Relaxed crystal structures

ScZn2Ga3 (P4mm), relaxed in r2SCAN:
{"group": "P4mm", "cell": {"a": 3.975, "c": 12.315}, "sites": [["Ga", "2c", 0.5, 0, 0], ["Sc", "1a", 0, 0, 0.178], ["Ga", "1b", 0.5, 0.5, 0.1911], ["Ga", "2c", 0.5, 0, 0.3506], ["Sc", "1a", 0, 0, 0.5145], ["Ga", "1b", 0.5, 0.5, 0.5387], ["Zn", "2c", 0.5, 0, 0.6899], ["Zn", "1a", 0, 0, 0.8301], ["Zn", "1b", 0.5, 0.5, 0.8419]]}

ScGa2Al3 (P4/mmm), relaxed in PBEsol:
{"group": "P4/mmm", "cell": {"a": 4.02, "c": 12.32}, "sites": [["Sc", "2g", 0, 0, 0.1596], ["Ga", "2h", 0.5, 0.5, 0.1725], ["Ga", "2f", 0, 0.5, 0], ["Al", "4i", 0, 0.5, 0.3353], ["Al", "1b", 0, 0, 0.5], ["Al", "1d", 0.5, 0.5, 0.5]]}

ScCd2In3 (P-3m1), relaxed in r2SCAN:
{"group": "P-3m1", "cell": {"a": 6.287, "c": 15.753}, "sites": [["Sc", "2d", "1/3", "2/3", 0.0791], ["In", "6i", 0.8334, 0.1666, 0.0847], ["Sc", "2c", 0, 0, 0.2446], ["In", "6i", 0.5002, 0.4998, 0.2555], ["Cd", "2d", "2/3", "1/3", 0.4356], ["Cd", "6i", 0.1605, 0.8395, 0.4155]]}

ScZn2Ga3 (P-3m1), relaxed in r2SCAN:
{"group": "P-3m1", "cell": {"a": 5.657, "c": 14.068}, "sites": [["Sc", "2d", "1/3", "2/3", 0.0828], ["Ga", "6i", 0.8333, 0.1667, 0.0861], ["Sc", "2c", 0, 0, 0.2485], ["Ga", "6i", 0.5001, 0.4999, 0.2631], ["Zn", "2d", "2/3", "1/3", 0.4311], ["Zn", "6i", 0.1632, 0.8368, 0.4224]]}

ScGa3Al2 (P4mm), relaxed in r2SCAN:
{"group": "P4mm", "cell": {"a": 4.053, "c": 24.336}, "sites": [["Ga", "2c", 0.5, 0, 0], ["Sc", "1a", 0, 0, 0.0886], ["Ga", "1b", 0.5, 0.5, 0.0878], ["Ga", "2c", 0.5, 0, 0.1717], ["Sc", "1a", 0, 0, 0.2556], ["Ga", "1b", 0.5, 0.5, 0.2553], ["Ga", "2c", 0.5, 0, 0.3396], ["Sc", "1a", 0, 0, 0.4234], ["Ga", "1b", 0.5, 0.5, 0.4237], ["Ga", "2c", 0.5, 0, 0.5069], ["Sc", "1a", 0, 0, 0.5878], ["Ga", "1b", 0.5, 0.5, 0.5969], ["Al", "2c", 0.5, 0, 0.6781], ["Al", "1a", 0, 0, 0.7589], ["Al", "1b", 0.5, 0.5, 0.759], ["Al", "2c", 0.5, 0, 0.8391], ["Al", "1a", 0, 0, 0.9194], ["Al", "1b", 0.5, 0.5, 0.9189]]}

ScGa3Al2 (P-3m1), relaxed in r2SCAN:
{"group": "P-3m1", "cell": {"a": 5.723, "c": 21.2}, "sites": [["Sc", "2d", "1/3", "2/3", 0.0565], ["Ga", "6i", 0.8333, 0.1667, 0.0555], ["Sc", "2c", 0, 0, 0.1685], ["Ga", "6i", 0.499, 0.501, 0.167], ["Sc", "2d", "2/3", "1/3", 0.2742], ["Ga", "6i", 0.1685, 0.8315, 0.2854], ["Al", "2d", "1/3", "2/3", 0.3937], ["Al", "6i", 0.8336, 0.1664, 0.3929], ["Al", "1b", 0, 0, 0.5], ["Al", "3f", 0.5, 0, 0.5]]}

ScGa3Al2 (P-3m1), relaxed in r2SCAN:
{"group": "P-3m1", "cell": {"a": 5.723, "c": 28.225}, "sites": [["Sc", "2d", "1/3", "2/3", 0.0411], ["Ga", "6i", 0.8331, 0.1669, 0.0422], ["Sc", "2c", 0, 0, 0.1256], ["Ga", "6i", 0.4997, 0.5003, 0.1256], ["Sc", "2d", "2/3", "1/3", 0.2104], ["Ga", "6i", 0.1656, 0.8344, 0.2092], ["Sc", "2d", "1/3", "2/3", 0.2896], ["Ga", "6i", 0.8351, 0.1649, 0.2983], ["Al", "2c", 0, 0, 0.3799], ["Al", "6i", 0.4995, 0.5005, 0.3791], ["Al", "2d", "2/3", "1/3", 0.4597], ["Al", "6i", 0.1669, 0.8331, 0.4598]]}
